Relaxed point defects in AgSiZnLiO4 (I-4)

Each is one defect in a periodic cell, named by the atoms that it adds and removes. Nearby atoms may have rearranged, and its site needn't be the most stable one. Unless it was free, the lattice is the bulk crystal's, which may come from another functional.

O in place of one Ag atom (Ag7Li8O33Si8Zn8, charge -1), loosely relaxed in r2SCAN:
64
Lattice="-9.6962 0 0 0 -9.6962 0 -4.8481 -4.8481 7.7845" pbc="T T T"
Ag -4.804 -9.688 0.005
Ag -4.896 -4.908 0.043
Ag -9.663 -4.815 0.004
Si -2.466 -2.63 0.045
Si -2.416 -7.155 0.079
O -6.298 -8.146 0.948
O -3.417 -1.634 0.896
O -8.224 -1.535 0.945
O -1.456 -8.061 1.009
O -8.188 -6.327 0.983
O -6.338 -3.366 0.967
O -3.338 -6.243 1.083
O -1.517 -3.435 1.095
Li -2.062 -9.827 1.488
Li -7.344 -9.686 1.822
Zn -9.648 -7.282 1.918
Zn -4.859 -7.225 1.943
Zn -4.87 -2.463 1.949
Zn -9.675 -2.402 1.884
Li -7.289 -4.841 1.972
Li -2.387 -4.874 2.114
O -5.756 -10.632 2.833
O -10.59 -10.65 2.878
O -8.746 -8.747 2.916
O -3.961 -8.717 2.862
O -5.777 -5.772 2.938
O -8.799 -3.883 2.949
O -3.93 -3.89 2.938
O -10.515 -5.853 3.04
Si -4.846 -9.692 3.82
Ag -2.432 -7.316 3.825
Ag -7.257 -2.395 3.817
Ag -12.082 -12.112 3.904
Si -9.687 -9.701 3.853
Ag -7.312 -7.226 3.941
Si -4.855 -4.829 3.911
Si -9.655 -4.83 3.981
O -8.757 -10.64 4.825
O -3.911 -10.605 4.814
O -10.616 -8.791 4.849
O -5.801 -8.796 4.811
O -5.794 -3.867 4.837
O -3.899 -5.755 4.861
O -10.653 -3.945 4.931
O -8.647 -5.643 5.003
Zn -7.251 -9.759 5.736
Li -9.724 -12.08 5.849
Zn -12.12 -9.7 5.764
Li -4.742 -7.319 5.767
Li -4.846 -12.169 5.915
Li -9.683 -7.283 5.856
Zn -12.188 -4.844 5.927
Zn -7.235 -4.599 5.965
O -13.045 -13.053 6.827
O -11.228 -11.148 6.774
O -6.348 -11.106 6.836
O -8.189 -8.381 6.803
O -13.002 -8.243 6.771
O -6.3 -6.698 6.751
O -11.193 -6.337 6.806
O -8.263 -12.875 6.896
O -6.116 -5.334 7.421
Si -12.127 -12.106 7.763
Si -12.124 -7.28 7.774

O in place of one Ag atom (Ag7Li8O33Si8Zn8, charge -3), loosely relaxed in r2SCAN:
64
Lattice="-9.6962 0 0 0 -9.6962 0 -4.8481 -4.8481 7.7845" pbc="T T T"
Si -2.391 -7.224 0.053
Si -7.278 -2.658 0.144
O -8.993 -9.65 0.395
O -6.249 -8.147 0.713
Ag -9.724 -4.807 0.69
O -8.217 -6.507 0.78
O -6.115 -3.549 0.871
O -3.499 -1.491 0.93
O -3.333 -6.302 1.035
O -1.457 -3.094 1.018
O -1.603 -8.197 1.06
Zn -9.893 -1.45 1.24
Zn -9.421 -8 1.309
O -8.07 -2.068 1.409
Li -7.419 -9.826 1.729
Zn -4.887 -7.268 1.832
Li -7.147 -5.057 1.851
Li -2.532 -9.636 1.956
Zn -4.883 -2.459 1.992
Li -2.428 -4.791 2.099
O -5.8 -10.635 2.858
O -10.681 -10.443 2.934
O -4.009 -8.688 2.865
O -5.728 -5.856 2.903
O -8.694 -8.711 3.016
O -8.425 -4.454 2.978
O -3.962 -3.912 2.978
O -10.738 -5.65 3.061
Ag -7.525 -2.514 3.712
Si -4.907 -9.666 3.819
Ag -2.398 -7.227 3.794
Si -9.692 -9.61 3.933
Si -4.886 -4.882 3.922
Ag -7.383 -7.108 3.95
Si -9.633 -4.875 3.963
Ag -11.977 -2.517 3.958
O -3.913 -10.562 4.749
O -5.84 -8.77 4.82
O -5.839 -3.927 4.846
O -10.27 -3.657 4.801
O -8.728 -10.549 4.876
O -10.635 -8.718 4.935
O -4.036 -5.86 4.918
O -8.892 -5.819 5.144
Zn -12.195 -9.639 5.745
Li -4.86 -12.074 5.761
Li -9.592 -12.015 5.815
Zn -7.216 -9.725 5.845
Li -9.829 -7.273 5.946
Li -4.94 -7.334 5.884
Zn -7.296 -4.788 5.859
O -12.861 -12.839 6.342
Zn -12.934 -5.067 6.521
O -11.129 -10.991 6.717
O -8.161 -12.956 6.819
O -8.134 -8.21 6.778
O -6.393 -6.244 6.834
O -6.289 -11.121 6.896
O -13.106 -8.355 6.921
O -11.434 -6.377 6.958
Si -12.043 -12.079 7.51
Ag -9.755 -4.875 7.481
Ag -9.507 -9.783 7.686
Si -7.323 -7.2 7.765

O in place of one Zn atom (Ag8Li8O33Si8Zn7, charge -2), loosely relaxed in r2SCAN:
64
Lattice="-9.6962 0 0 0 -9.6962 0 -4.8481 -4.8481 7.7845" pbc="T T T"
Si -2.44 -7.244 0.07
Ag -9.666 -5.015 0.349
Ag -9.621 -9.411 0.378
O -8.275 -1.593 0.841
O -6.233 -8.192 0.89
O -7.98 -6.253 0.886
O -6.353 -3.36 0.9
O -1.509 -3.392 0.857
O -3.379 -1.543 0.908
O -3.445 -6.299 0.975
O -1.663 -8.241 1.075
Li -7.187 -9.757 1.81
Li -2.651 -4.697 1.818
Li -2.448 -9.786 1.949
Zn -9.692 -2.559 1.861
Zn -4.902 -2.398 1.85
Zn -4.909 -7.228 1.987
Li -7.278 -4.874 1.952
O -5.738 -10.608 2.818
O -10.591 -10.844 2.927
O -8.589 -9.116 2.868
O -8.836 -3.989 2.916
O -4.085 -3.856 2.852
O -3.914 -8.658 2.958
O -5.852 -5.821 2.999
Ag -11.706 -7.263 3.284
O -11.292 -4.997 3.28
O -9.734 -6.596 3.426
Ag -7.777 -7.287 3.736
Si -9.64 -9.862 3.847
Si -4.86 -9.669 3.842
Ag -7.297 -2.454 3.82
Si -4.892 -4.836 3.894
Si -9.723 -4.95 3.961
Ag -11.993 -2.761 3.957
O -10.646 -8.905 4.727
O -3.918 -10.643 4.765
O -5.879 -8.766 4.76
O -3.935 -5.765 4.825
O -8.736 -10.702 4.943
O -5.749 -3.836 4.874
O -8.486 -5.592 5.005
O -10.375 -4.016 5.224
Zn -12.129 -9.751 5.727
Li -9.74 -7.295 5.661
Zn -12.126 -4.897 5.717
Zn -7.234 -9.735 5.818
Li -4.845 -7.267 5.764
Li -9.599 -12.139 5.89
Li -4.815 -12.088 5.869
Zn -7.084 -4.73 5.991
O -11.147 -11.226 6.637
O -13.058 -8.319 6.703
O -8.173 -8.187 6.69
O -11.23 -6.41 6.7
O -12.984 -13.088 6.777
O -8.145 -12.994 6.808
O -6.263 -6.293 6.841
O -6.343 -11.141 6.898
Ag -9.742 -9.68 7.629
Ag -9.673 -4.882 7.602
Si -12.043 -12.108 7.709
Si -12.163 -7.35 7.659
Si -7.255 -7.26 7.691

O in place of one Zn atom (Ag8Li8O33Si8Zn7, charge -4), loosely relaxed in r2SCAN:
64
Lattice="-9.6962 0 0 0 -9.6962 0 -4.8481 -4.8481 7.7845" pbc="T T T"
Si -2.554 -7.325 0.002
Si -2.439 -2.448 0.032
O -7.774 -5.871 0.224
Ag -9.477 -9.095 0.431
O -1.852 -8.454 0.926
O -6.311 -8.072 0.869
O -3.491 -6.357 0.941
Ag -9.951 -5.973 0.869
O -6.365 -3.261 0.911
O -8.298 -1.485 0.877
O -1.532 -3.385 1.003
O -3.446 -1.545 0.968
Li -7.231 -9.672 1.857
Zn -9.741 -2.434 1.872
Zn -4.932 -2.407 1.92
Li -2.545 -9.846 2.002
Zn -4.92 -7.242 2.026
Li -7.553 -5.022 1.96
Li -2.572 -4.782 2.019
O -8.972 -6.1 2.75
O -8.717 -9.036 2.806
O -5.764 -10.572 2.885
O -5.837 -5.737 2.894
O -10.666 -10.734 2.978
O -3.97 -8.682 2.964
Ag -11.26 -7.532 3.045
O -4.06 -3.817 2.973
O -8.858 -3.714 3.009
O -11.247 -5.395 3.458
Ag -7.218 -2.422 3.775
Si -9.654 -9.788 3.876
Si -4.86 -9.654 3.911
Ag -7.458 -7.376 3.878
Si -9.647 -4.974 3.866
Si -4.939 -4.839 3.922
Ag -12.009 -2.615 4.034
O -3.924 -10.611 4.842
O -8.643 -10.616 4.879
O -10.594 -8.856 4.861
O -5.845 -8.773 4.882
O -4.038 -5.79 4.861
O -5.862 -3.913 4.916
O -10.39 -3.908 5.044
O -8.783 -5.775 5.128
Zn -12.015 -5.004 5.416
Li -9.477 -12.158 5.608
Li -9.74 -7.306 5.828
Li -4.816 -12.127 5.852
Zn -7.251 -9.705 5.905
Li -4.859 -7.233 5.879
Zn -7.261 -4.897 5.926
Zn -12.17 -9.734 5.973
O -10.905 -11.331 6.392
O -12.915 -13.077 6.648
O -8.217 -13.011 6.674
O -13.092 -8.191 6.732
O -11.249 -6.325 6.742
O -6.378 -11.197 6.914
O -8.204 -8.261 6.854
O -6.344 -6.331 6.91
Si -11.913 -12.057 7.463
Ag -9.733 -4.816 7.583
Ag -9.88 -9.722 7.717
Si -12.199 -7.247 7.693

O in place of one Zn atom (Ag8Li8O33Si8Zn7, charge -3, atomic moments summing to 1 μB), loosely relaxed in r2SCAN:
64
Lattice="-9.6962 0 0 0 -9.6962 0 -4.8481 -4.8481 7.7845" pbc="T T T"
Si -2.561 -7.314 0.004
O -7.897 -5.901 0.157
Ag -9.559 -9.171 0.532
O -6.365 -8.068 0.889
O -3.542 -6.328 0.877
O -6.367 -3.314 0.924
O -1.5 -3.334 0.945
O -8.281 -1.493 0.911
O -3.422 -1.503 0.943
O -1.835 -8.321 1.027
Ag -9.879 -6.106 1.052
Li -7.25 -9.679 1.881
Li -7.404 -4.944 1.888
Li -2.598 -4.713 1.85
Zn -9.753 -2.429 1.89
Zn -4.91 -2.398 1.877
Li -2.503 -9.777 2.019
Zn -4.924 -7.24 1.973
O -8.675 -6.123 2.774
O -5.758 -10.584 2.862
O -8.688 -9.008 2.883
O -5.791 -5.748 2.888
O -10.989 -5.462 2.912
O -4.02 -3.819 2.905
O -10.656 -10.707 2.99
O -3.996 -8.671 2.974
O -8.832 -3.699 3.02
Ag -11.834 -7.354 3.654
Si -9.597 -5.007 3.766
Ag -7.204 -2.394 3.823
Si -9.658 -9.77 3.912
Si -4.879 -9.672 3.909
Ag -7.373 -7.388 3.922
Si -4.875 -4.833 3.874
Ag -12.043 -2.587 3.976
O -3.939 -10.622 4.839
O -3.923 -5.791 4.784
O -8.688 -10.635 4.933
O -10.616 -8.849 4.899
O -5.861 -8.799 4.892
O -10.553 -4.078 4.888
O -5.79 -3.925 4.889
O -8.787 -5.757 5.085
Li -9.553 -12.281 5.537
Zn -12.087 -4.948 5.66
Li -4.841 -12.126 5.879
Li -9.716 -7.291 5.855
Li -4.855 -7.238 5.876
Zn -7.236 -4.873 5.86
Zn -12.211 -9.759 5.982
Zn -7.254 -9.741 5.952
O -10.966 -11.416 6.377
O -12.981 -13.142 6.703
O -8.204 -13.027 6.665
O -13.07 -8.166 6.719
O -8.195 -8.23 6.831
O -11.213 -6.317 6.816
O -6.332 -6.291 6.853
O -6.345 -11.2 6.958
Si -11.974 -12.094 7.469
Ag -9.896 -9.731 7.61
Ag -9.705 -4.785 7.64
Si -12.19 -7.26 7.727
Si -7.268 -7.252 7.776

O in place of one Zn atom (Ag8Li8O33Si8Zn7, charge +1, atomic moments summing to 1 μB), loosely relaxed in r2SCAN:
64
Lattice="-9.6962 0 0 0 -9.6962 0 -4.8481 -4.8481 7.7845" pbc="T T T"
Si -7.253 -7.26 0.016
Si -7.279 -2.449 0.001
Ag -9.686 -9.674 0.158
Ag -9.626 -5.008 0.423
O -1.777 -8.424 0.865
O -6.257 -8.233 0.903
O -3.406 -6.359 0.91
O -1.397 -3.336 0.897
O -6.305 -3.307 1.007
O -8.218 -1.514 0.97
O -3.32 -1.53 0.982
O -8.033 -6.311 1.087
Li -2.479 -4.713 1.844
Li -7.202 -9.759 1.917
Zn -4.871 -7.282 1.875
Zn -4.819 -2.401 1.935
Li -7.219 -4.767 1.973
Zn -9.681 -2.418 1.962
Li -2.438 -9.857 2.1
O -10.845 -7.949 2.072
O -5.672 -10.597 2.91
O -5.751 -5.837 2.935
O -3.936 -3.896 2.886
O -10.569 -10.708 2.987
O -8.571 -8.961 2.985
O -3.863 -8.637 2.988
O -10.819 -5.499 2.972
O -8.793 -3.844 3.007
Ag -7.466 -7.226 3.331
Ag -2.398 -7.056 3.456
Ag -7.219 -12.069 3.933
Si -9.642 -9.723 3.931
Si -4.821 -9.631 3.924
Si -4.799 -4.876 3.865
Ag -12.114 -12.168 3.993
Si -9.744 -4.783 3.968
O -3.752 -5.831 4.744
O -10.621 -8.764 4.832
O -5.82 -8.705 4.818
O -8.766 -5.8 4.808
O -3.871 -10.562 4.87
O -5.728 -3.988 4.874
O -8.741 -10.647 4.979
O -10.609 -3.898 5.044
Zn -7.271 -4.909 5.744
Zn -12.083 -9.644 5.827
Zn -7.229 -9.644 5.788
Li -9.697 -7.289 5.77
Li -9.724 -12.093 5.86
Li -4.815 -12.093 5.859
Li -4.849 -7.314 5.858
Zn -12.133 -4.825 5.913
O -8.161 -13.059 6.671
O -11.227 -11.183 6.765
O -6.302 -11.142 6.846
O -8.147 -8.196 6.785
O -11.235 -6.355 6.787
O -6.311 -6.265 6.807
O -13.082 -13.063 6.88
O -13.064 -8.292 6.884
Ag -9.749 -9.635 7.637
Si -7.357 -12.062 7.652
Si -7.224 -7.253 7.747
Ag -9.632 -4.91 7.699

O in place of one Si atom (Ag8Li8O33Si7Zn8, charge +2), loosely relaxed in r2SCAN:
64
Lattice="-9.6962 0 0 0 -9.6962 0 -4.8481 -4.8481 7.7845" pbc="T T T"
Ag -4.851 -9.66 0.008
Si -7.285 -7.274 0.003
Si -2.36 -2.363 0.128
Ag -9.717 -9.679 0.483
O -3.488 -6.256 0.78
O -1.563 -8.094 0.875
O -8.209 -6.259 0.897
O -6.311 -3.348 0.92
O -6.282 -8.142 0.978
O -8.235 -1.537 1.018
O -1.464 -3.299 1.13
O -3.368 -1.462 1.051
Li -7.183 -9.731 1.853
Li -2.553 -9.528 1.89
Zn -4.8 -7.209 1.94
Zn -9.763 -7.129 1.86
Li -7.225 -4.85 1.905
Zn -4.871 -2.447 1.916
Li -2.475 -4.856 1.99
Zn -9.565 -2.59 1.98
O -8.741 -8.699 2.308
O -5.731 -10.6 2.861
O -5.785 -5.819 2.93
O -3.961 -3.882 2.936
O -3.875 -8.643 2.955
O -10.663 -5.845 2.983
O -8.716 -3.996 2.985
O -10.449 -10.865 3.223
Ag -7.436 -7.398 3.5
Si -4.843 -9.632 3.846
Ag -7.154 -2.448 3.819
O -9.627 -9.999 3.935
Si -9.687 -4.92 3.933
Si -4.858 -4.875 3.895
Ag -2.48 -2.46 3.936
Ag -11.93 -7.428 4.281
O -8.708 -10.728 4.734
O -3.929 -10.588 4.831
O -5.831 -8.69 4.76
O -3.864 -5.797 4.813
O -8.709 -5.851 4.872
O -10.661 -3.983 4.863
O -5.803 -3.975 4.888
O -10.646 -8.711 5.565
Li -9.779 -12.249 5.797
Li -4.876 -12.154 5.846
Zn -7.232 -9.56 5.762
Li -4.876 -7.206 5.833
Zn -7.256 -4.907 5.843
Zn -12.192 -4.821 5.847
Zn -12.252 -9.727 5.903
Li -9.613 -7.168 5.982
O -8.234 -13.079 6.705
O -6.442 -11.127 6.652
O -11.197 -11.227 6.76
O -13.141 -8.174 6.84
O -13.076 -13.084 6.855
O -8.074 -8.168 6.882
O -11.254 -6.24 6.854
O -6.268 -6.219 6.993
Ag -9.685 -9.693 7.302
Si -7.358 -12.062 7.637
Ag -4.958 -9.695 7.739
Si -12.139 -7.274 7.767

O in place of one Si atom (Ag8Li8O33Si7Zn8, charge -2), loosely relaxed in r2SCAN:
64
Lattice="-9.6962 0 0 0 -9.6962 0 -4.8481 -4.8481 7.7845" pbc="T T T"
Ag -4.862 -9.68 0.048
Si -7.347 -7.322 0.002
Si -7.265 -2.438 0.015
Ag -9.681 -9.711 0.086
Si -2.345 -2.373 0.06
O -3.432 -6.321 0.906
O -6.288 -3.377 0.942
O -6.393 -8.194 1.02
O -1.57 -8.14 1.02
O -8.256 -6.357 0.963
O -3.346 -1.492 1.02
O -1.429 -3.271 1.08
O -8.149 -1.559 1.075
Li -7.239 -9.802 1.926
Li -2.509 -9.576 1.876
Zn -9.8 -7.199 1.867
Zn -4.871 -7.23 1.901
Li -7.25 -4.87 1.911
Li -2.467 -4.845 1.927
Zn -4.844 -2.47 1.914
Zn -9.575 -2.448 2.046
O -10.58 -10.49 2.492
O -8.849 -8.835 2.499
O -5.716 -10.666 2.88
O -3.96 -8.69 2.891
O -10.654 -5.788 2.916
O -5.801 -5.823 2.922
O -8.744 -3.981 2.919
O -3.923 -3.895 2.924
O -9.906 -9.511 3.302
Ag -7.479 -7.446 3.831
Ag -11.958 -11.986 3.855
Si -4.844 -9.681 3.851
Si -9.702 -4.881 3.887
Si -4.863 -4.86 3.859
Ag -7.415 -11.964 4.009
Ag -11.933 -7.472 4.073
O -3.879 -10.595 4.818
O -5.806 -8.773 4.821
O -3.903 -5.789 4.803
O -10.672 -3.963 4.839
O -5.813 -3.934 4.814
O -8.744 -5.783 4.87
O -8.671 -10.854 5.332
O -10.7 -8.544 5.495
Li -4.878 -12.141 5.808
Zn -12.108 -9.682 5.82
Zn -7.32 -9.681 5.775
Li -4.847 -7.254 5.815
Zn -12.173 -4.872 5.8
Zn -7.245 -4.852 5.809
Li -9.732 -12.178 5.899
Li -9.647 -7.207 5.99
O -13.111 -13.129 6.819
O -11.315 -11.298 6.752
O -8.047 -8.145 6.835
O -8.169 -13.176 6.868
O -6.272 -11.223 6.852
O -13.151 -8.158 6.891
O -6.304 -6.262 6.852
O -11.264 -6.198 6.914
Ag -9.711 -9.712 7.439
Ag -4.912 -9.664 7.714
Si -7.305 -12.103 7.755

O in place of one Si atom (Ag8Li8O33Si7Zn8, charge -4), loosely relaxed in r2SCAN:
64
Lattice="-9.6962 0 0 0 -9.6962 0 -4.8481 -4.8481 7.7845" pbc="T T T"
Si -2.394 -7.268 0.007
Ag -9.592 -4.833 0.004
Si -2.336 -2.364 0.095
Ag -9.501 -9.777 0.231
O -6.171 -8.105 0.771
O -7.94 -6.127 0.832
O -6.238 -3.44 0.897
O -1.619 -8.295 0.986
O -3.344 -6.332 0.971
O -8.028 -1.738 1.012
O -3.396 -1.512 1.013
O -1.414 -3.257 1.106
Li -7.11 -9.826 1.645
Zn -4.881 -7.19 1.901
Li -2.376 -4.882 1.933
Li -7.236 -4.798 1.9
Zn -4.915 -2.446 1.872
Li -2.558 -9.664 1.994
Zn -9.526 -2.348 1.998
O -8.497 -8.797 2.192
Zn -10.09 -7.92 2.506
O -10.902 -10.776 2.747
O -3.962 -3.926 2.849
O -5.699 -10.625 2.859
O -3.993 -8.623 2.937
O -8.789 -4.029 2.904
O -10.609 -6.011 3.022
O -5.803 -5.813 2.972
Ag -7.5 -7.469 3.543
O -10.937 -9.525 3.611
Ag -7.526 -11.817 3.842
Si -4.865 -9.644 3.874
Si -9.665 -4.982 3.888
Si -4.895 -4.804 3.866
Ag -2.452 -2.561 3.919
Ag -12.161 -7.365 4.313
O -3.904 -10.574 4.816
O -5.834 -8.746 4.832
O -10.612 -4.05 4.846
O -5.844 -3.832 4.771
O -8.648 -5.816 4.883
O -3.95 -5.663 4.878
O -8.719 -10.669 5.218
Zn -11.815 -9.823 5.44
Li -9.64 -12.151 5.737
Li -4.863 -12.046 5.848
Zn -7.274 -9.682 5.798
Li -4.983 -7.197 5.839
Zn -7.212 -4.805 5.82
Zn -12.192 -4.741 5.874
Li -9.464 -7.245 5.977
O -10.983 -8.255 6.162
O -11.2 -11.35 6.485
O -13.13 -12.995 6.812
O -8.126 -13.036 6.758
O -13.326 -8.022 6.758
O -6.254 -11.174 6.909
O -8.009 -8.165 6.87
O -6.321 -6.191 6.921
O -11.288 -6.007 6.979
Si -11.982 -7.44 7.515
Ag -9.677 -9.832 7.558
Si -12.082 -12.05 7.677
Ag -9.543 -4.827 7.707

O in place of one Si atom (Ag8Li8O33Si7Zn8, charge +1, atomic moments summing to 0.9 μB), loosely relaxed in r2SCAN:
64
Lattice="-9.6962 0 0 0 -9.6962 0 -4.8481 -4.8481 7.7845" pbc="T T T"
Ag -4.809 -9.687 0.016
Si -2.344 -2.363 0.124
Ag -9.688 -9.675 0.421
O -3.499 -6.254 0.794
O -1.581 -8.085 0.884
O -8.194 -6.233 0.877
O -6.291 -3.354 0.906
O -6.261 -8.123 0.951
O -8.2 -1.56 1.036
O -1.439 -3.299 1.119
O -3.333 -1.473 1.078
Li -7.183 -9.713 1.817
Zn -9.762 -7.135 1.828
Li -2.516 -9.529 1.92
Zn -4.817 -7.206 1.944
Li -7.223 -4.852 1.915
Zn -4.866 -2.438 1.922
Li -2.472 -4.856 1.98
Zn -9.558 -2.56 2.005
O -8.782 -8.728 2.188
O -5.724 -10.58 2.846
O -5.8 -5.828 2.948
O -3.977 -3.899 2.913
O -3.878 -8.637 2.965
O -10.658 -5.862 2.977
O -8.727 -4.015 2.972
O -10.422 -10.864 3.237
Ag -7.508 -7.43 3.536
Si -4.856 -9.619 3.849
Ag -7.15 -2.46 3.808
Si -9.685 -4.936 3.93
Si -4.863 -4.878 3.893
O -9.602 -10.027 3.977
Ag -2.505 -2.466 3.961
Ag -11.917 -7.427 4.238
O -8.722 -10.767 4.815
O -5.868 -8.688 4.752
O -3.865 -5.792 4.815
O -3.957 -10.563 4.853
O -8.707 -5.856 4.88
O -10.651 -4.006 4.866
O -5.79 -3.976 4.9
O -10.641 -8.684 5.597
Li -9.788 -12.257 5.801
Li -4.884 -12.141 5.847
Zn -7.27 -9.574 5.761
Li -4.887 -7.206 5.815
Zn -7.257 -4.897 5.839
Zn -12.186 -4.822 5.845
Zn -12.247 -9.709 5.887
Li -9.613 -7.155 6.014
O -8.227 -13.067 6.697
O -11.21 -11.225 6.729
O -6.446 -11.113 6.677
O -13.069 -13.071 6.845
O -13.149 -8.164 6.832
O -8.079 -8.169 6.901
O -11.259 -6.228 6.861
O -6.27 -6.22 6.973
Ag -9.706 -9.694 7.327
Si -7.369 -12.057 7.651
Ag -4.949 -9.688 7.742
Si -12.123 -12.111 7.782
Si -12.13 -7.28 7.761

O in place of one Si atom (Ag8Li8O33Si7Zn8, charge -1, atomic moments summing to 0.9 μB), loosely relaxed in r2SCAN:
64
Lattice="-9.6962 0 0 0 -9.6962 0 -4.8481 -4.8481 7.7845" pbc="T T T"
Ag -4.859 -9.691 0.025
Si -7.34 -7.317 0.031
Si -2.376 -2.373 0.041
Ag -9.707 -9.688 0.075
O -3.445 -6.313 0.914
O -6.278 -3.374 0.924
O -6.376 -8.204 1.022
O -1.567 -8.142 1.023
O -8.269 -6.388 1.012
O -1.45 -3.296 1.032
O -8.157 -1.548 1.02
O -3.346 -1.485 1.024
Li -7.229 -9.806 1.911
Li -2.495 -9.581 1.914
Zn -9.816 -7.215 1.926
Zn -4.869 -7.24 1.921
Li -7.257 -4.858 1.925
Li -2.47 -4.837 1.929
Zn -9.592 -2.472 1.942
Zn -4.851 -2.451 1.926
O -10.566 -10.537 2.566
O -8.842 -8.849 2.558
O -5.746 -10.67 2.896
O -3.965 -8.707 2.9
O -10.658 -5.765 2.919
O -5.792 -5.81 2.922
O -8.752 -3.939 2.917
O -3.927 -3.884 2.923
O -9.717 -9.68 3.399
Ag -12 -12.012 3.83
Ag -7.419 -7.386 3.819
Si -4.857 -9.689 3.859
Si -9.706 -4.851 3.885
Si -4.859 -4.848 3.865
Ag -7.396 -12.002 4.059
Ag -12.011 -7.394 4.09
O -3.903 -10.613 4.828
O -5.812 -8.773 4.832
O -3.9 -5.771 4.822
O -5.817 -3.928 4.824
O -8.744 -5.765 4.854
O -10.665 -3.934 4.85
O -8.7 -10.776 5.289
O -10.695 -8.624 5.307
Li -4.873 -12.136 5.822
Zn -12.127 -9.724 5.811
Zn -7.286 -9.663 5.809
Li -4.855 -7.255 5.823
Zn -12.156 -4.85 5.814
Zn -7.258 -4.846 5.818
Li -9.765 -12.15 5.894
Li -9.644 -7.229 5.905
O -13.094 -13.119 6.833
O -8.18 -13.127 6.841
O -11.306 -11.254 6.809
O -6.317 -11.194 6.846
O -13.093 -8.198 6.847
O -8.099 -8.138 6.817
O -11.233 -6.259 6.846
O -6.317 -6.268 6.845
Ag -9.708 -9.692 7.477
Ag -4.868 -9.686 7.733
Si -7.313 -12.098 7.776
Si -12.104 -7.289 7.779

O in place of one Si atom (Ag8Li8O33Si7Zn8, charge -3, atomic moments summing to 1 μB), loosely relaxed in r2SCAN:
64
Lattice="-9.6962 0 0 0 -9.6962 0 -4.8481 -4.8481 7.7845" pbc="T T T"
Si -2.314 -2.343 0.092
Ag -9.545 -9.821 0.382
O -6.192 -8.126 0.813
O -3.39 -6.302 0.89
O -7.984 -6.164 0.88
O -6.253 -3.44 0.915
O -1.625 -8.249 0.976
O -8.018 -1.745 1.038
O -3.394 -1.505 0.998
O -1.402 -3.257 1.095
Li -7.08 -9.821 1.659
Zn -4.859 -7.2 1.887
Li -2.379 -4.882 1.912
Li -7.248 -4.816 1.923
Zn -4.9 -2.438 1.88
Li -2.554 -9.642 1.979
Zn -9.53 -2.395 2.036
O -8.538 -8.804 2.125
Zn -10.097 -7.85 2.486
O -10.887 -10.747 2.739
O -3.956 -3.925 2.83
O -5.713 -10.638 2.869
O -3.978 -8.635 2.918
O -5.793 -5.822 2.946
O -8.784 -4.016 2.942
O -10.622 -6.005 3.041
Ag -7.49 -7.465 3.48
O -10.886 -9.506 3.619
Si -4.891 -4.807 3.843
Ag -7.522 -11.802 3.937
Si -4.859 -9.647 3.859
Si -9.671 -4.982 3.91
Ag -2.439 -2.566 3.89
Ag -12.175 -7.403 4.356
O -5.849 -3.836 4.743
O -3.901 -10.569 4.811
O -5.845 -8.727 4.784
O -8.644 -5.839 4.874
O -3.944 -5.664 4.856
O -10.619 -4.052 4.867
O -8.753 -10.633 5.314
Zn -11.782 -9.896 5.401
Li -9.666 -12.176 5.782
Li -4.851 -12.065 5.845
Zn -7.24 -9.66 5.798
Li -4.994 -7.168 5.804
Zn -7.199 -4.825 5.8
Zn -12.211 -4.741 5.877
Li -9.477 -7.232 5.987
O -10.969 -8.341 6.222
O -11.231 -11.378 6.528
O -8.115 -13.05 6.728
O -13.331 -7.966 6.736
O -7.966 -8.115 6.825
O -13.159 -13.042 6.859
O -6.249 -11.158 6.876
O -11.283 -6.045 6.945
O -6.268 -6.146 6.959
Ag -9.668 -9.77 7.475
Si -11.984 -7.447 7.517
Si -12.118 -12.083 7.715
Si -7.25 -12.098 7.748
Ag -9.562 -4.816 7.695
Ag -14.394 -9.667 7.753

Li in place of one O atom (Ag8Li9O31Si8Zn8, charge +1), loosely relaxed in r2SCAN:
64
Lattice="-9.6962 0 0 0 -9.6962 0 -4.8481 -4.8481 7.7845" pbc="T T T"
Ag -4.871 -4.87 0.002
Ag -9.666 -9.699 0.079
Ag -9.682 -4.798 0.122
Si -7.323 -2.461 0.062
Si -2.422 -2.386 0.076
O -6.255 -8.17 0.911
O -1.49 -8.165 0.942
O -8.235 -6.397 0.995
O -3.392 -6.352 0.975
O -6.373 -3.407 1.004
O -3.396 -1.496 1.049
O -1.481 -3.281 1.07
O -8.227 -1.538 1.085
Li -6.767 -9.95 1.179
Zn -4.849 -2.531 1.944
Li -2.43 -9.621 1.954
Zn -9.748 -7.325 1.992
Zn -4.881 -7.221 1.987
Li -7.302 -4.907 1.997
Li -2.455 -4.85 1.975
Zn -9.754 -2.323 2.065
O -5.731 -10.671 2.819
O -10.564 -10.399 2.917
O -3.929 -8.712 2.902
O -10.649 -5.765 2.907
O -3.963 -3.966 2.943
O -8.845 -3.863 2.925
O -5.852 -5.878 3.058
Li -7.273 -9.933 3.484
Ag -7.878 -7.575 3.633
Si -4.844 -9.692 3.823
Ag -12.09 -12.079 3.868
Si -9.697 -9.449 3.943
Ag -12.073 -7.286 3.907
Si -4.861 -4.912 3.943
Si -9.738 -4.836 3.899
Ag -7.261 -2.667 3.987
O -8.612 -10.459 4.71
O -5.972 -8.832 4.668
O -3.93 -10.579 4.843
O -3.88 -5.817 4.895
O -8.753 -5.743 4.86
O -10.679 -3.932 4.894
O -5.731 -3.964 4.964
O -10.645 -8.73 5.062
Li -9.735 -12.082 5.815
Li -4.918 -7.271 5.796
Zn -7.263 -4.887 5.838
Li -4.827 -12.11 5.872
Zn -12.186 -9.687 5.866
Zn -12.144 -4.87 5.853
Zn -7.262 -9.622 5.999
Li -9.724 -7.202 5.972
O -8.138 -12.958 6.693
O -13.034 -13.085 6.82
O -11.243 -11.153 6.782
O -6.325 -11.094 6.845
O -13.077 -8.178 6.807
O -8.195 -8.179 6.889
O -6.364 -6.305 6.864
O -11.232 -6.228 7.024
Ag -9.452 -4.782 7.678
Si -12.123 -12.118 7.774
Si -7.268 -12.067 7.767
